Relaxed structures from a DFT study of interstitial Cl in amorphous In-Ga-Zn oxide (In:Ga:Zn = 1:4:1)

They can include metastable forms and reference structures, such as a clean host or a free molecule. Learned potentials proposed many of the starting structures, and made any amorphous part.

A periodic cell (ClGa48In12O102Zn12, charge -1), relaxed in r2SCAN:
175
Lattice="12.8856 0 0 0 12.8856 0 0 0 12.8856" pbc="T T T"
Ga 1.791 8.131 0.031
In 1.743 3.366 0.123
O 9.758 4.455 0.137
Ga 6.264 12.542 0.078
O 12.215 3.107 0.297
O 7.396 3.2 0.334
Ga 9.172 2.581 0.569
O 2.796 9.556 0.565
O 7.607 11.372 0.592
O 8.867 0.748 0.707
O 3.924 3.249 0.665
Ga 1.681 11.026 0.662
O 5.541 1.195 0.794
O 5.637 8.411 0.812
Ga 11.444 11.765 0.855
O 3.89 6.274 1.011
O 12.801 10.466 1.09
O 12.375 0.427 1.227
Ga 10.311 6.12 1.284
Zn 4.655 10.114 1.279
O 0.701 7.652 1.382
O 8.354 8.873 1.389
Ga 7.364 7.342 1.488
O 1.631 4.593 1.845
O 10.022 11.161 1.787
O 2.217 12.324 1.805
In 3.83 0.915 1.9
O 10.977 7.99 1.862
Ga 8.601 12.317 1.934
Zn 3.724 4.638 1.987
O 2.031 2.008 2.054
Ga 11.696 3.345 2.124
O 11.684 5.185 2.135
O 10.037 2.626 2.229
Ga 4.476 7.545 2.227
O 8.793 6.138 2.337
Ga 0.817 0.645 2.482
Zn 0.527 6.055 2.633
Cl 5.75 11.794 2.696
O 6.091 6.779 2.829
Zn 9.75 9.388 2.753
In 12.746 9.092 2.856
O 4.239 9.186 2.958
Ga 1.634 3.416 3.349
O 12.825 2.467 3.35
O 8.422 0.063 3.673
Zn 9.678 1.636 3.828
O 3.511 3.945 3.797
O 3.102 6.879 3.821
O 4.091 1.26 3.942
O 6.197 3.9 3.88
O 11.305 10.078 3.947
Ga 9.278 6.604 4.045
O 1.509 9.841 4.001
O 0.292 7.437 4.13
O 8.887 8.332 4.119
O 0.809 0.111 4.273
O 1.154 4.837 4.502
Ga 4.942 2.767 4.575
Ga 6.197 6.585 4.615
Ga 2.141 8.223 4.724
In 4.932 10.024 4.696
O 11.017 0.837 4.907
O 9.253 3.278 4.932
Ga 1.745 11.497 4.857
O 3.567 11.624 4.862
Ga 7.583 3.9 4.98
Ga 3.034 5.373 4.957
O 10.711 5.995 4.989
O 7.856 5.851 5.178
Ga 4.762 0.085 5.346
Ga 12.723 1.576 5.258
Ga 7.827 12.133 5.251
O 6.14 1.403 5.449
O 6.265 8.323 5.409
Ga 12.156 7.182 5.648
Ga 10.792 10.334 5.65
O 8.919 10.67 5.597
O 6.117 11.549 5.583
O 4.862 5.895 5.744
Zn 8.108 8.947 5.755
O 1.512 2.522 5.924
O 11.936 3.315 5.879
Ga 10.451 4.333 5.91
O 3.648 8.836 5.876
O 4.318 3.284 6.343
Ga 0.632 4.267 6.313
O 1.296 7.95 6.495
O 11.304 8.651 6.454
O 1.362 11.188 6.64
O 2.38 5.141 6.74
O 8.35 0.244 6.828
In 10.446 0.464 6.837
O 7.059 3.818 6.772
O 12.57 5.901 6.893
O 3.819 0.654 6.991
O 11.188 11.433 7.048
Zn 6.888 1.899 7.098
Ga 2.933 2.295 7.056
Ga 5.394 4.608 7.133
O 12.548 0.945 7.169
Ga 8.255 5.997 7.189
In 5.17 7.776 7.152
O 8.761 7.754 7.162
In 2.362 9.576 7.429
O 9.664 4.888 7.507
Ga 1.891 6.629 7.679
O 6.495 6.168 7.797
O 4.064 10.782 7.921
Zn 0.073 11.939 7.898
Ga 10.354 8.245 7.985
O 10.284 2.123 8.255
O 0.104 3.886 8.279
O 3.49 7.42 8.306
Ga 3.341 12.412 8.344
Ga 12.136 2.304 8.366
O 6.389 8.998 8.499
Ga 8.017 12.755 8.646
Ga 12.097 5.508 8.738
O 5.013 4.437 8.94
O 7.176 1.565 8.965
O 2.724 2.448 8.979
O 9.532 9.539 9.05
O 6.434 11.972 8.998
O 1.677 12.679 9.022
O 11.103 7.053 9.133
Ga 5.463 10.463 9.07
O 0.959 6.269 9.241
O 2.08 9.399 9.463
Ga 7.932 8.747 9.563
O 12.44 10.864 9.552
In 9.459 3.162 9.811
O 8.197 6.974 9.847
O 9.377 12.51 9.789
Ga 1.56 1.314 10.048
O 12.596 1.566 9.991
Ga 3.971 3.41 10.008
In 6.476 5.684 9.954
Ga 5.857 0.76 10.115
Zn 3.503 8.198 10.118
O 4.166 12.702 10.063
O 11.036 4.634 10.264
In 10.568 10.91 10.317
Ga 0.894 10.197 10.544
O 8.083 4.443 10.578
Zn 9.871 6.4 10.573
O 4.603 9.874 10.648
Ga 1.633 5.748 10.819
O 5.109 7.074 10.834
O 5.031 2.247 10.951
O 3.093 4.606 11.147
O 7.447 9.513 11.207
Ga 3.709 11.385 11.319
O 7.015 0.273 11.433
Zn 9.005 0.35 11.636
O 9.96 2.12 11.624
O 2.634 7.112 11.633
O 0.45 8.83 11.728
O 1.873 11.388 11.681
Zn 5.864 8.591 11.821
O 1.526 1.638 11.858
O 5.737 4.715 11.932
In 12.085 1.32 12.036
O 0.525 4.935 11.955
O 10.167 9.713 12.029
O 11.106 12.31 11.984
Ga 11.557 4.634 12.109
Ga 4.307 5.91 12.112
O 10.927 6.542 12.341
Ga 7.812 4.809 12.435
Ga 5.564 2.865 12.703
O 7.657 6.567 12.747
Ga 8.443 9.846 12.756
In 11.656 8.477 12.851
O 4.652 11.607 12.859

A periodic cell (ClGa48In12O102Zn12, charge -1), relaxed in HSE06:
175
Lattice="12.8856 0 0 0 12.8856 0 0 0 12.8856" pbc="T T T"
Ga 1.783 8.127 0.044
In 1.764 3.356 0.119
O 9.76 4.454 0.134
Ga 6.251 12.574 0.108
O 12.216 3.103 0.281
O 7.385 3.201 0.319
Ga 9.163 2.588 0.571
O 3.91 3.393 0.566
O 2.788 9.549 0.582
O 7.59 11.383 0.618
O 8.82 0.763 0.714
Ga 1.672 11.012 0.666
O 5.463 1.222 0.793
O 5.662 8.44 0.813
Ga 11.457 11.771 0.861
O 3.912 6.302 0.998
O 12.799 10.465 1.104
O 12.4 0.425 1.22
Ga 10.327 6.103 1.277
Zn 4.655 10.121 1.276
O 0.718 7.65 1.409
O 8.37 8.877 1.381
Ga 7.4 7.339 1.497
O 1.631 4.576 1.836
O 10.99 7.986 1.849
O 10.032 11.188 1.8
O 2.204 12.298 1.822
Ga 8.608 12.328 1.939
In 3.835 0.806 1.972
O 2.089 1.99 2.048
Zn 3.717 4.667 1.987
Ga 11.713 3.331 2.105
O 11.691 5.168 2.128
O 10.061 2.604 2.211
Ga 4.527 7.572 2.187
O 8.815 6.145 2.331
Ga 0.827 0.66 2.484
Zn 0.531 6.045 2.644
Zn 9.764 9.386 2.747
Cl 5.721 11.841 2.692
O 6.112 6.79 2.831
In 12.758 9.08 2.858
O 4.278 9.187 2.965
O 12.857 2.451 3.319
Ga 1.66 3.407 3.331
O 8.416 0.06 3.678
Zn 9.672 1.646 3.828
O 3.521 3.948 3.791
O 6.208 3.849 3.855
O 3.098 6.886 3.852
O 4.08 1.253 3.979
Ga 9.272 6.613 4.039
O 1.508 9.832 4.017
O 11.313 10.048 3.953
O 0.287 7.438 4.148
O 8.865 8.333 4.104
O 0.811 0.11 4.274
O 1.164 4.816 4.487
Ga 4.949 2.755 4.582
Ga 6.19 6.618 4.619
Ga 2.13 8.214 4.747
In 4.909 10.019 4.714
O 11.014 0.856 4.915
O 9.251 3.304 4.899
Ga 1.738 11.492 4.864
O 3.561 11.622 4.869
Ga 7.581 3.913 4.959
Ga 3.034 5.369 4.952
O 10.704 6.009 4.974
O 7.843 5.86 5.16
Ga 12.726 1.578 5.261
Ga 7.826 12.131 5.256
Ga 4.757 0.078 5.372
O 6.253 8.333 5.428
O 6.134 1.383 5.467
Ga 12.139 7.185 5.649
Ga 10.79 10.329 5.648
O 8.922 10.671 5.588
O 6.114 11.537 5.559
O 4.875 5.891 5.739
Zn 8.107 8.948 5.749
O 11.938 3.324 5.842
O 1.503 2.518 5.94
Ga 10.455 4.342 5.883
O 3.649 8.839 5.901
O 4.317 3.283 6.339
Ga 0.629 4.268 6.297
O 1.305 7.956 6.515
O 11.293 8.649 6.463
O 1.36 11.181 6.646
O 7.058 3.815 6.744
O 2.371 5.149 6.726
O 8.359 0.223 6.843
In 10.445 0.466 6.832
O 12.564 5.899 6.876
O 3.81 0.651 7.005
O 11.189 11.444 7.029
Zn 6.896 1.905 7.101
Ga 2.933 2.294 7.052
Ga 5.405 4.608 7.116
O 12.529 0.951 7.172
Ga 8.255 6.002 7.162
In 5.174 7.771 7.167
O 8.758 7.758 7.161
In 2.359 9.581 7.438
O 9.658 4.896 7.465
Ga 1.905 6.63 7.68
O 6.506 6.168 7.789
O 4.048 10.787 7.947
Zn 0.07 11.938 7.9
Ga 10.344 8.24 7.992
O 10.274 2.117 8.277
O 0.08 3.886 8.252
O 3.502 7.407 8.312
Ga 12.124 2.304 8.369
Ga 3.335 12.419 8.363
O 6.381 8.997 8.513
Ga 12.105 5.511 8.72
Ga 8.006 12.747 8.658
O 5.051 4.422 8.92
O 7.15 1.539 8.963
O 2.727 2.457 8.973
O 6.439 11.949 9.027
O 1.675 12.698 9.028
O 11.089 7.031 9.12
O 9.539 9.528 9.07
Ga 5.45 10.457 9.086
O 0.959 6.258 9.23
O 2.055 9.378 9.458
Ga 7.929 8.755 9.573
O 12.434 10.871 9.574
In 9.491 3.159 9.846
O 9.352 12.487 9.813
In 6.482 5.684 9.943
O 8.181 6.987 9.865
Ga 1.555 1.337 10.041
O 12.595 1.591 9.996
Ga 3.985 3.42 9.983
Ga 5.848 0.753 10.126
Zn 3.495 8.191 10.127
O 4.167 12.692 10.074
O 11.052 4.624 10.267
In 10.566 10.916 10.33
Ga 0.889 10.184 10.55
O 8.122 4.465 10.565
Zn 9.859 6.367 10.558
O 4.589 9.869 10.657
Ga 1.634 5.754 10.813
O 5.103 7.058 10.838
O 5.02 2.25 10.938
O 3.117 4.647 11.077
O 7.444 9.512 11.217
Ga 3.712 11.381 11.332
O 6.991 0.286 11.457
Zn 8.985 0.358 11.647
O 9.957 2.112 11.637
O 2.612 7.117 11.639
O 1.879 11.364 11.688
O 1.516 1.649 11.849
Zn 5.875 8.556 11.816
O 0.433 8.84 11.755
O 5.765 4.716 11.885
O 0.547 4.91 11.943
In 12.094 1.318 12.036
O 10.159 9.737 12.042
O 11.114 12.321 11.995
Ga 11.577 4.633 12.107
Ga 4.31 5.874 12.105
O 10.938 6.533 12.341
Ga 7.804 4.806 12.422
Ga 5.541 2.875 12.687
O 7.647 6.555 12.762
In 11.63 8.479 12.844
Ga 8.428 9.864 12.762
O 4.65 11.617 12.867

A periodic cell (Ga48In12O102Zn12), relaxed in r2SCAN:
174
Lattice="12.8856 0 0 0 12.8856 0 0 0 12.8856" pbc="T T T"
In 1.732 3.338 0.146
In 11.893 8.268 0.057
O 9.714 4.414 0.17
Ga 1.958 7.847 0.249
O 12.192 3.095 0.292
O 7.372 3.342 0.304
O 3.875 4.024 0.348
O 4.673 11.951 0.369
Ga 6.443 0.208 0.487
Ga 9.064 2.569 0.603
O 5.773 8.557 0.695
O 8.398 0.75 0.824
O 5.343 1.615 0.949
Ga 1.792 10.758 0.9
O 3.678 6.655 0.985
O 2.88 9.259 0.978
Ga 11.457 11.699 0.988
O 12.383 0.393 1.24
O 12.798 10.399 1.225
Ga 10.337 6.023 1.347
O 8.287 9.036 1.272
Zn 5.766 10.388 1.413
O 0.633 7.515 1.466
Ga 7.381 7.443 1.608
O 1.552 4.591 1.834
O 6.837 11.865 1.845
In 3.79 0.598 1.908
O 10.914 7.983 1.919
Ga 4.408 8.074 1.946
O 9.93 11.294 1.879
O 2.141 1.969 1.986
Zn 3.548 5.027 2.034
O 2.128 12.186 1.987
Ga 11.68 3.259 2.119
O 10.074 2.394 2.161
Ga 8.552 12.422 2.238
O 8.74 6.157 2.327
O 11.57 5.069 2.363
Ga 0.821 0.657 2.511
O 5.938 6.93 2.721
Zn 9.693 9.446 2.681
Zn 0.411 5.975 2.783
In 12.673 9.051 2.945
O 4.785 9.588 2.895
O 0.001 2.404 3.298
Ga 1.681 3.388 3.305
O 3.523 3.99 3.71
O 6.229 3.827 3.769
O 8.454 0.238 3.923
O 4.254 1.168 3.87
O 3.042 6.975 3.906
Zn 9.742 1.746 3.957
Ga 9.201 6.693 4.025
O 8.658 8.398 3.974
O 1.495 9.829 4.043
O 11.217 10.067 3.999
O 0.241 7.432 4.222
O 0.817 0.126 4.319
Ga 4.961 2.756 4.5
O 1.157 4.809 4.465
Ga 6.071 6.711 4.511
O 9.288 3.444 4.839
Ga 2.034 8.216 4.843
In 4.873 10.057 4.836
Ga 7.581 3.965 4.887
Ga 3.029 5.393 4.943
Ga 1.726 11.497 4.897
O 3.552 11.676 4.883
O 11.053 0.84 4.985
O 10.613 6.128 5.005
O 7.739 5.931 5.093
Ga 12.757 1.559 5.33
Ga 4.768 0.127 5.418
O 6.197 8.368 5.442
O 6.119 11.621 5.445
Ga 7.846 12.194 5.388
O 6.102 1.463 5.627
O 4.833 5.901 5.67
Ga 12.082 7.206 5.705
Zn 8.062 8.981 5.709
Ga 10.777 10.374 5.718
O 8.9 10.697 5.695
O 11.914 3.334 5.834
O 1.506 2.52 5.9
Ga 10.476 4.438 5.904
O 3.581 8.878 5.97
O 4.24 3.33 6.239
Ga 0.617 4.261 6.278
O 11.253 8.673 6.488
O 1.223 7.996 6.604
O 7.085 3.872 6.692
O 2.328 5.169 6.72
O 1.301 11.191 6.676
O 12.461 5.833 6.846
In 10.485 0.468 6.914
O 8.361 0.281 6.959
O 3.786 0.657 7.045
Ga 2.924 2.297 7.034
Ga 5.383 4.602 7.03
Ga 8.139 6.001 7.074
O 11.204 11.436 7.143
Zn 7.003 1.982 7.214
In 5.119 7.805 7.177
O 8.655 7.783 7.159
O 12.577 0.967 7.274
O 9.585 4.961 7.458
In 2.328 9.645 7.531
Ga 1.898 6.649 7.691
O 6.399 6.189 7.754
Ga 10.297 8.194 7.971
O 4.047 10.871 8.009
Zn 0.086 11.934 8.028
O 10.281 2.089 8.336
O 0.135 3.858 8.272
O 3.482 7.374 8.348
Ga 12.12 2.315 8.484
O 6.301 9.113 8.486
Ga 3.375 12.503 8.5
Ga 12.113 5.46 8.712
O 5.211 4.211 8.837
Ga 8.076 12.731 8.76
O 2.729 2.382 8.968
O 9.527 9.516 9.011
O 6.398 12.12 9.035
O 11.021 6.942 9.073
O 7.399 1.626 9.171
O 0.894 6.308 9.204
Ga 5.432 10.576 9.174
O 1.69 12.64 9.162
Ga 7.887 8.728 9.387
O 2.148 9.409 9.56
O 8.055 6.965 9.783
O 12.524 10.867 9.766
In 9.254 2.86 9.933
Ga 4.036 3.327 9.899
In 6.361 5.693 9.911
O 9.386 12.366 9.915
Zn 9.633 5.926 10.007
Ga 1.556 1.312 10.124
O 12.584 1.559 10.106
O 11.014 4.473 10.226
Zn 3.448 8.141 10.182
O 4.192 12.82 10.235
Ga 5.937 0.782 10.302
In 10.594 10.733 10.407
O 8.171 4.513 10.538
Ga 1.657 5.641 10.687
Ga 1.024 10.191 10.736
O 3.245 4.709 10.773
O 5.035 7.135 10.839
O 4.685 10.097 10.822
O 5.151 2.362 11.018
O 7.556 9.38 11.126
O 6.983 0.087 11.63
O 2.566 6.973 11.62
Ga 3.863 11.579 11.635
Zn 5.818 8.701 11.698
Zn 9.014 0.131 11.791
O 9.861 1.96 11.767
O 0.599 4.705 11.77
O 1.602 1.584 11.925
O 0.688 8.826 11.935
O 10.34 9.254 11.917
Ga 11.596 4.595 12.044
O 5.915 4.987 11.961
O 2.05 11.263 11.96
In 12.048 1.241 12.12
Ga 4.206 5.835 12.132
O 10.963 12.196 12.127
Ga 7.929 4.953 12.403
Ga 8.673 8.656 12.402
O 11.165 6.356 12.55
Ga 5.516 3.163 12.748
O 7.998 6.816 12.752
